Relaxed surfaces of ONa4Ag2 (I4/mmm)

Miller indices refer to the conventional cell with roughly a = 4.1 Å, c = 15.2 Å. A slab's termination, or an adsorbate's site, needn't be the most stable one. Unless it was free, the lattice is the bulk crystal's, which may come from another functional.

A (110) slab (8 Ag, 16 Na and 4 O atoms), relaxed in r2SCAN:
28
Lattice="5.7319 0 0 -2.866 7.6483 0 0 0 26.2839" pbc="T T F"
Na 0.594 1.664 7.635
Na 3.46 5.984 7.635
O 0.247 0 9.137
Ag 2.367 3.705 9.18
Ag -0.499 3.943 9.18
Na 4.341 1.332 10.008
Na 1.475 6.316 10.008
Na 1.576 1.295 10.448
Na -1.29 6.354 10.448
O 3.102 0 11.75
Ag 0.548 3.762 11.739
Ag 3.414 3.886 11.739
Na 4.673 1.375 12.964
Na 1.807 6.273 12.964
Na 1.807 1.375 13.32
Na -1.059 6.273 13.32
O 0.236 0 14.534
Ag 3.414 3.762 14.545
Ag 0.548 3.886 14.545
Na 4.442 1.295 15.836
Na 1.576 6.354 15.836
Na 1.475 1.332 16.276
Na -1.391 6.316 16.276
O 3.113 0 17.146
Ag -0.499 3.705 17.104
Ag 2.367 3.943 17.104
Na 3.46 1.664 18.649
Na 0.594 5.984 18.649

A (110) slab (8 Ag, 16 Na and 4 O atoms), relaxed in r2SCAN with the first 14 atoms held:
28
Lattice="5.7319 0 0 -2.866 7.6483 0 0 0 24.8509" pbc="T T F"
Na 1.433 1.387 10.276
Na 4.299 1.387 10.276
Na -1.433 6.261 10.276
Na 1.433 6.261 10.276
O 2.866 0 11.709
Ag 0 3.735 11.709
Ag 2.866 3.913 11.709
Na 1.433 1.387 13.142
Na 4.299 1.387 13.142
Na -1.433 6.261 13.142
Na 1.433 6.261 13.142
O 0 0 14.575
Ag 2.866 3.735 14.575
Ag 0 3.913 14.575
Na 1.347 1.541 7.378
Na 4.385 1.541 7.378
Na -1.519 6.108 7.378
Na 1.519 6.108 7.378
O 0 0 8.752
Ag 2.866 3.743 8.93
Ag 0 3.905 8.93
O 2.866 0 15.028
Na 1.395 1.364 15.873
Na 4.336 1.364 15.873
Na -1.47 6.284 15.873
Na 1.47 6.284 15.873
Ag 0 3.815 17.282
Ag 2.866 3.834 17.282

A (101) slab (8 Ag, 16 Na and 4 O atoms), relaxed in r2SCAN:
28
Lattice="4.0531 0 0 -2.0265 7.9122 0 0 0 29.781" pbc="T T F"
Na 0 1.658 7.414
Na 0 6.438 8.13
Ag 2.027 3.812 8.306
O 2.027 7.84 9.033
Na 2.027 1.044 9.398
Ag 0 3.654 10.137
Na 2.027 6.013 10.421
Na 0 0.745 11.356
Ag 2.027 3.025 11.98
Na 0 5.542 12.503
O 2.027 6.854 12.94
Na 2.027 0.261 13.322
Ag 0 2.724 13.952
Na 2.027 5.027 14.495
Na 2.027 7.683 15.286
Ag 2.027 2.074 15.828
Na 0 4.537 16.459
O 2.027 5.856 16.841
Na 0 7.168 17.278
Ag 0 1.773 17.801
Na 2.027 4.053 18.425
Na 2.027 6.697 19.36
Ag 2.027 1.144 19.644
Na 0 3.754 20.383
O 2.027 4.87 20.748
Ag 0 0.986 21.475
Na 0 6.273 21.651
Na 2.027 3.14 22.367

A (103) slab (8 Ag, 16 Na and 4 O atoms), relaxed in r2SCAN with the first 10 atoms held:
28
Lattice="4.0531 0 0 -2.0265 9.7703 0 0 0 27.3857" pbc="T T F"
Na 2.027 2.379 12.044
Ag 0 8.911 12.058
Na 0 5.812 12.184
Na 0 1.118 13.63
Na 2.027 4.551 13.77
Ag 2.027 7.79 13.756
O 2.027 2.204 14.493
Ag 0 6.389 15.231
Na 0 9.627 15.216
Na 0 3.29 15.356
Na 2.027 9.376 7.268
Na 2.027 5.345 7.409
Ag 0 2.701 7.615
O 2.027 7.363 8.252
Na 0 8.018 8.769
Ag 2.027 1.447 8.978
Na 0 3.849 10.266
Na 2.027 6.757 10.4
Ag 0 0.392 10.571
O 2.027 4.689 11.491
Na 2.027 8.391 16.827
Ag 2.027 5.38 16.922
Na 2.027 1.973 17.057
O 0 9.455 17.634
Ag 0 4.017 18.187
Na 0 7.254 18.631
Na 0 0.537 18.815
Na 2.027 4.384 20.239

A (112) slab (8 Ag, 16 Na and 4 O atoms), relaxed in r2SCAN with the first 10 atoms held:
28
Lattice="5.7319 0 0 0 8.1676 0 0 0 25.5549" pbc="T T F"
Na 1.433 6.952 11.067
Na 4.299 6.952 11.067
O 2.866 5.151 11.922
Na 1.433 3.349 12.777
Na 4.299 3.349 12.777
Ag 0 0.48 13.233
Ag 2.866 0.648 13.296
Na 1.433 5.947 13.751
Na 4.299 5.947 13.751
O 0 4.145 14.606
Na 0.187 4.634 7.398
Na 3.94 7.153 8.11
Ag 4.65 1.992 8.26
Ag 1.851 2.284 8.274
Na 0.898 7.779 8.31
O 5.597 6.031 9.334
Na 4.131 4.358 9.976
Na 1.372 4.467 10.106
Ag 3.076 1.403 10.582
Ag 0.222 1.626 10.664
Na 4.532 2.578 15.601
Ag 1.256 0.015 15.725
Na 1.64 3.11 15.734
Ag 4.106 7.985 15.731
Na 5.022 5.125 16.525
O 3.264 3.798 17.066
Na 2.448 5.82 17.503
Na 3.093 1.842 18.07
